Relaxed crystal structures

Mg24Ni7PdO32 (Pm-3m), relaxed in r2SCAN+U:
{"group": "Pm-3m", "cell": {"a": 8.418}, "sites": [["Mg", "12i", 0, 0.2499, 0.2499], ["Mg", "12j", 0.5, 0.2486, 0.2486], ["Ni", "1a", 0, 0, 0], ["Ni", "3c", 0, 0.5, 0.5], ["Ni", "3d", 0.5, 0, 0], ["Pd", "1b", 0.5, 0.5, 0.5], ["O", "6e", 0.2497, 0, 0], ["O", "6f", 0.2394, 0.5, 0.5], ["O", "8g", 0.2503, 0.2503, 0.2503], ["O", "12h", 0.2489, 0.5, 0]]}

LiMg24Ni7O32 (P4/mmm), relaxed in r2SCAN+U:
{"group": "P4/mmm", "cell": {"a": 8.382, "c": 8.368}, "sites": [["Li", "1a", 0, 0, 0], ["Mg", "4j", 0.2478, 0.2478, 0], ["Mg", "4k", 0.2503, 0.2503, 0.5], ["Mg", "8s", 0.2505, 0, 0.2478], ["Mg", "8t", 0.2502, 0.5, 0.249], ["Ni", "1b", 0, 0, 0.5], ["Ni", "1c", 0.5, 0.5, 0], ["Ni", "1d", 0.5, 0.5, 0.5], ["Ni", "2e", 0, 0.5, 0.5], ["Ni", "2f", 0, 0.5, 0], ["O", "2g", 0, 0, 0.2728], ["O", "2h", 0.5, 0.5, 0.2511], ["O", "4i", 0, 0.5, 0.2526], ["O", "4l", 0.2516, 0, 0], ["O", "4m", 0.2456, 0, 0.5], ["O", "4n", 0.2506, 0.5, 0], ["O", "4o", 0.2491, 0.5, 0.5], ["O", "8r", 0.2498, 0.2498, 0.2507]]}

LiMg24Ni7O32 (P4/mmm), relaxed in r2SCAN:
{"group": "P4/mmm", "cell": {"a": 8.37, "c": 8.36}, "sites": [["Li", "1a", 0, 0, 0], ["Mg", "4j", 0.248, 0.248, 0], ["Mg", "4k", 0.2504, 0.2504, 0.5], ["Mg", "8s", 0.2505, 0, 0.2478], ["Mg", "8t", 0.2502, 0.5, 0.249], ["Ni", "1b", 0, 0, 0.5], ["Ni", "1c", 0.5, 0.5, 0], ["Ni", "1d", 0.5, 0.5, 0.5], ["Ni", "2e", 0, 0.5, 0.5], ["Ni", "2f", 0, 0.5, 0], ["O", "2g", 0, 0, 0.2731], ["O", "2h", 0.5, 0.5, 0.2512], ["O", "4i", 0, 0.5, 0.2529], ["O", "4l", 0.2521, 0, 0], ["O", "4m", 0.2462, 0, 0.5], ["O", "4n", 0.2507, 0.5, 0], ["O", "4o", 0.249, 0.5, 0.5], ["O", "8r", 0.2498, 0.2498, 0.2507]]}

CuMg24Ni7O32 (P4/mmm), relaxed in r2SCAN+U:
{"group": "P4/mmm", "cell": {"a": 8.408, "c": 8.362}, "sites": [["Cu", "1a", 0, 0, 0], ["Mg", "4j", 0.2501, 0.2501, 0], ["Mg", "4k", 0.25, 0.25, 0.5], ["Mg", "8s", 0.2512, 0, 0.2488], ["Mg", "8t", 0.2502, 0.5, 0.2498], ["Ni", "1b", 0, 0, 0.5], ["Ni", "1c", 0.5, 0.5, 0], ["Ni", "1d", 0.5, 0.5, 0.5], ["Ni", "2e", 0, 0.5, 0.5], ["Ni", "2f", 0, 0.5, 0], ["O", "2g", 0, 0, 0.2426], ["O", "2h", 0.5, 0.5, 0.2506], ["O", "4i", 0, 0.5, 0.2517], ["O", "4l", 0.2562, 0, 0], ["O", "4m", 0.2477, 0, 0.5], ["O", "4n", 0.2509, 0.5, 0], ["O", "4o", 0.2497, 0.5, 0.5], ["O", "8r", 0.2498, 0.2498, 0.2502]]}

Mg24Ni7CoO32 (Pm-3m), relaxed in r2SCAN+U:
{"group": "Pm-3m", "cell": {"a": 8.395}, "sites": [["Mg", "12i", 0, 0.2499, 0.2499], ["Mg", "12j", 0.5, 0.2495, 0.2495], ["Ni", "1a", 0, 0, 0], ["Ni", "3c", 0, 0.5, 0.5], ["Ni", "3d", 0.5, 0, 0], ["Co", "1b", 0.5, 0.5, 0.5], ["O", "6e", 0.2499, 0, 0], ["O", "6f", 0.2485, 0.5, 0.5], ["O", "8g", 0.25, 0.25, 0.25], ["O", "12h", 0.2497, 0.5, 0]]}

PbMg24Ni7O32 (Pm-3m), relaxed in r2SCAN+U:
{"group": "Pm-3m", "cell": {"a": 8.493}, "sites": [["Pb", "1a", 0, 0, 0], ["Mg", "12i", 0, 0.2561, 0.2561], ["Mg", "12j", 0.5, 0.2507, 0.2507], ["Ni", "1b", 0.5, 0.5, 0.5], ["Ni", "3c", 0, 0.5, 0.5], ["Ni", "3d", 0.5, 0, 0], ["O", "6e", 0.2727, 0, 0], ["O", "6f", 0.2513, 0.5, 0.5], ["O", "8g", 0.2498, 0.2498, 0.2498], ["O", "12h", 0.2544, 0.5, 0]]}

Mg24Ni7VO32 (Pm-3m), relaxed in r2SCAN+U:
{"group": "Pm-3m", "cell": {"a": 8.403}, "sites": [["Mg", "12i", 0, 0.2499, 0.2499], ["Mg", "12j", 0.5, 0.2489, 0.2489], ["Ni", "1a", 0, 0, 0], ["Ni", "3c", 0, 0.5, 0.5], ["Ni", "3d", 0.5, 0, 0], ["V", "1b", 0.5, 0.5, 0.5], ["O", "6e", 0.2498, 0, 0], ["O", "6f", 0.2461, 0.5, 0.5], ["O", "8g", 0.25, 0.25, 0.25], ["O", "12h", 0.2493, 0.5, 0]]}

Mg24Ni7MnO32 (Pm-3m), relaxed in r2SCAN+U:
{"group": "Pm-3m", "cell": {"a": 8.408}, "sites": [["Mg", "12i", 0, 0.2498, 0.2498], ["Mg", "12j", 0.5, 0.2484, 0.2484], ["Ni", "1a", 0, 0, 0], ["Ni", "3c", 0, 0.5, 0.5], ["Ni", "3d", 0.5, 0, 0], ["Mn", "1b", 0.5, 0.5, 0.5], ["O", "6e", 0.2497, 0, 0], ["O", "6f", 0.2456, 0.5, 0.5], ["O", "8g", 0.25, 0.25, 0.25], ["O", "12h", 0.249, 0.5, 0]]}

Mg24ZnNi7O32 (Pm-3m), relaxed in r2SCAN+U:
{"group": "Pm-3m", "cell": {"a": 8.396}, "sites": [["Mg", "12i", 0, 0.2506, 0.2506], ["Mg", "12j", 0.5, 0.2501, 0.2501], ["Zn", "1a", 0, 0, 0], ["Ni", "1b", 0.5, 0.5, 0.5], ["Ni", "3c", 0, 0.5, 0.5], ["Ni", "3d", 0.5, 0, 0], ["O", "6e", 0.2516, 0, 0], ["O", "6f", 0.2501, 0.5, 0.5], ["O", "8g", 0.25, 0.25, 0.25], ["O", "12h", 0.2504, 0.5, 0]]}
